Relaxed structures: P63/mmc Ti(10-10) on F-43m BP(100)

3 cells of Ti(10-10) on 4 of BP(100), with [0001] along [001]; the film is strained by +3.0% and −2.4% in the plane and −0.8% along its normal. The learned potential PET-MAD placed the film on the substrate, for up to three pairs of terminations. DFT then relaxed up to 6 Å on each side of the interface, with the rest of the substrate held and the rest of the film rigid, and the same atoms of each slab alone.

The interface (B40P40Ti30), relaxed in r2SCAN+rVV10:
110
Lattice="3.201 3.201 0 -6.4021 6.4021 0 0 0 48" pbc="T T F"
B 3.195 3.197 7.38
B -0.006 6.398 7.38
P -0.001 1.741 7.655
P 0.002 4.653 7.657
P -3.202 4.942 7.655
P -3.199 7.854 7.657
B -1.598 1.602 8.853
B 1.6 1.599 8.851
B -4.799 4.803 8.853
B -1.601 4.8 8.851
P -1.596 3.201 9.996
P 1.599 3.201 9.995
P -4.797 6.402 9.996
P -1.602 6.402 9.995
B 0 0 11.12
B -3.201 3.201 11.12
B 0.001 3.202 11.121
B -3.2 6.403 11.121
P 0 1.601 12.251
P -3.201 4.802 12.251
P 0 4.802 12.251
P -3.201 8.003 12.251
B -1.601 1.601 13.383
B 1.6 1.601 13.383
B -4.802 4.802 13.383
B -1.6 4.802 13.383
P -1.6 3.201 14.515
P 1.6 3.201 14.515
P -4.802 6.402 14.515
P -1.601 6.402 14.515
B 0 0 15.647
B -3.201 3.201 15.647
B 0 3.201 15.647
B -3.201 6.402 15.647
P 0 1.601 16.779
P -3.201 4.802 16.779
P 0 4.802 16.779
P -3.201 8.003 16.779
B -1.601 1.601 17.91
B 1.601 1.601 17.91
B -4.802 4.802 17.91
B -1.6 4.802 17.91
P -1.6 3.201 19.042
P 1.6 3.201 19.042
P -4.802 6.402 19.042
P -1.601 6.402 19.042
B 0 0 20.174
B -3.201 3.201 20.174
B 0 3.201 20.174
B -3.201 6.402 20.174
P 0 1.601 21.305
P -3.201 4.802 21.305
P 0 4.802 21.305
P -3.201 8.003 21.305
B -1.601 1.601 22.437
B 1.6 1.601 22.437
B -4.802 4.802 22.437
B -1.6 4.802 22.437
P -1.618 3.217 23.578
P 1.598 3.202 23.554
P -4.787 6.394 23.569
P -1.596 6.394 23.575
B -0.003 3.239 24.678
B -3.179 6.367 24.717
B -0.022 6.417 24.737
B -3.199 9.59 24.666
P -0.014 1.616 25.736
P -3.168 7.971 25.804
P -3.215 4.792 25.935
P -0.004 4.831 25.866
B -4.812 7.97 26.785
B -1.554 1.65 26.912
B -1.581 4.768 27.053
B -1.662 8.002 27.086
P 1.676 3.149 27.797
P -4.972 6.585 28.135
P -1.451 3.173 28.258
P -1.688 6.344 28.252
B 0.35 3.079 29.076
B -3.397 6.552 29.173
Ti -0.839 0.848 29.865
Ti -1.859 8.143 30.041
Ti 0.08 5.993 30.113
Ti -4.65 7.793 30.562
Ti -0.526 3.453 30.924
Ti -2.51 5.534 30.91
Ti -3.009 9.287 32.38
Ti -0.863 7.101 32.539
Ti 1.226 4.948 32.551
Ti -3.589 6.627 33.239
Ti 0.728 2.322 33.277
Ti -1.446 4.47 33.364
Ti 2.316 3.911 35.057
Ti 0.182 6.045 35.057
Ti -1.952 8.179 35.057
Ti -0.352 3.381 35.822
Ti -2.486 5.516 35.822
Ti -4.62 7.65 35.822
Ti 1.248 4.974 37.566
Ti -0.886 7.108 37.566
Ti -3.02 9.242 37.566
Ti 0.713 2.309 38.3
Ti -1.421 4.443 38.3
Ti -3.555 6.578 38.3
Ti 2.316 3.903 39.947
Ti 0.182 6.037 39.947
Ti -1.952 8.171 39.947
Ti -0.355 3.372 40.694
Ti -2.489 5.506 40.694
Ti -4.623 7.64 40.694

The strained slab of P63/mmc Ti(10-10) alone (Ti30), relaxed in r2SCAN+rVV10:
30
Lattice="3.201 3.201 0 -6.4021 6.4021 0 0 0 24" pbc="T T F"
Ti 2.418 3.848 6.645
Ti 0.281 5.987 6.644
Ti -1.852 8.119 6.644
Ti -0.256 3.323 7.42
Ti -2.391 5.456 7.419
Ti -4.523 7.59 7.418
Ti 1.361 4.907 9.106
Ti -0.774 7.04 9.106
Ti -2.906 9.175 9.106
Ti 0.822 2.245 9.861
Ti -1.312 4.379 9.862
Ti -3.446 6.513 9.862
Ti 2.428 3.84 11.615
Ti 0.294 5.974 11.615
Ti -1.84 8.108 11.615
Ti -0.24 3.311 12.381
Ti -2.374 5.445 12.381
Ti -4.508 7.579 12.381
Ti 1.36 4.904 14.124
Ti -0.774 7.038 14.124
Ti -2.908 9.172 14.124
Ti 0.825 2.239 14.858
Ti -1.31 4.373 14.858
Ti -3.444 6.507 14.858
Ti 2.428 3.833 16.506
Ti 0.294 5.967 16.506
Ti -1.84 8.101 16.506
Ti -0.243 3.301 17.253
Ti -2.377 5.435 17.253
Ti -4.511 7.569 17.253

The interface (B40P40Ti30), relaxed in r2SCAN+rVV10:
110
Lattice="3.201 3.201 0 -6.4021 6.4021 0 0 0 48" pbc="T T F"
P 0.001 4.794 6.859
P -3.2 7.995 6.859
B -1.128 4.801 8.329
B 1.129 4.803 8.332
B -4.329 8.002 8.329
B -2.072 8.004 8.332
P -1.6 3.201 9.308
P 1.602 3.201 9.306
P -4.801 6.402 9.308
P -1.599 6.402 9.306
B 0.001 0.044 10.462
B -3.2 3.245 10.462
B 0.001 3.156 10.463
B -3.2 6.357 10.463
P 0 1.599 11.613
P -3.201 4.801 11.613
P 0.001 4.801 11.575
P -3.2 8.002 11.575
B -1.601 1.601 12.725
B 1.6 1.601 12.725
B -4.802 4.802 12.725
B -1.6 4.802 12.725
P -1.6 3.201 13.857
P 1.6 3.201 13.857
P -4.802 6.402 13.857
P -1.601 6.402 13.857
B 0 0 14.989
B -3.201 3.201 14.989
B 0 3.201 14.989
B -3.201 6.402 14.989
P 0 1.601 16.121
P -3.201 4.802 16.121
P 0 4.802 16.121
P -3.201 8.003 16.121
B -1.601 1.601 17.252
B 1.601 1.601 17.252
B -4.802 4.802 17.252
B -1.6 4.802 17.252
P -1.6 3.201 18.384
P 1.6 3.201 18.384
P -4.802 6.402 18.384
P -1.601 6.402 18.384
B 0 0 19.516
B -3.201 3.201 19.516
B 0 3.201 19.516
B -3.201 6.402 19.516
P 0 1.601 20.648
P -3.201 4.802 20.648
P 0 4.802 20.648
P -3.201 8.003 20.648
B -1.601 1.601 21.779
B 1.6 1.601 21.779
B -4.802 4.802 21.779
B -1.6 4.802 21.779
P -1.6 3.201 22.911
P 1.6 3.201 22.911
P -4.802 6.402 22.911
P -1.601 6.402 22.911
B 0.009 3.19 24.038
B -0.006 6.4 24.026
B -6.397 6.399 24.054
B -3.211 6.416 24.052
P 0.013 4.799 25.142
P 0.025 1.591 25.191
P -3.223 4.803 25.154
P -3.205 8.013 25.223
B -1.605 4.793 26.208
B -1.585 1.598 26.277
B 1.593 1.605 26.387
B -4.795 4.815 26.351
P -1.573 3.227 27.341
P -1.59 6.32 27.38
P 1.581 3.266 27.496
P -4.793 6.402 27.559
B 0.087 6.299 28.394
B -0.118 3.411 28.576
B -3.117 6.347 28.595
B 3.163 3.225 28.656
P -0.081 1.739 29.537
P -3.329 4.644 29.496
Ti -1.184 5.699 30.031
Ti 1.343 3.534 30.443
Ti -2.992 7.942 30.357
Ti -1.669 3.146 30.821
Ti 0.828 0.891 31.588
Ti -3.661 5.225 31.727
Ti 0.088 4.733 32.736
Ti 2.382 2.509 33.013
Ti -2.003 6.823 33.074
Ti -0.395 2.054 33.738
Ti -2.484 4.14 33.88
Ti -4.625 6.298 34.026
Ti 1.236 3.622 35.626
Ti -0.898 5.756 35.626
Ti -3.032 7.89 35.626
Ti 0.702 0.959 36.391
Ti -1.432 3.093 36.391
Ti -3.566 5.227 36.391
Ti 2.302 2.551 38.135
Ti 0.167 4.685 38.135
Ti -1.967 6.819 38.135
Ti -0.368 2.021 38.869
Ti -2.502 4.155 38.869
Ti -4.636 6.289 38.869
Ti 1.236 3.614 40.516
Ti -0.899 5.748 40.516
Ti -3.033 7.882 40.516
Ti 0.699 0.949 41.263
Ti -1.435 3.083 41.263
Ti -3.569 5.217 41.263
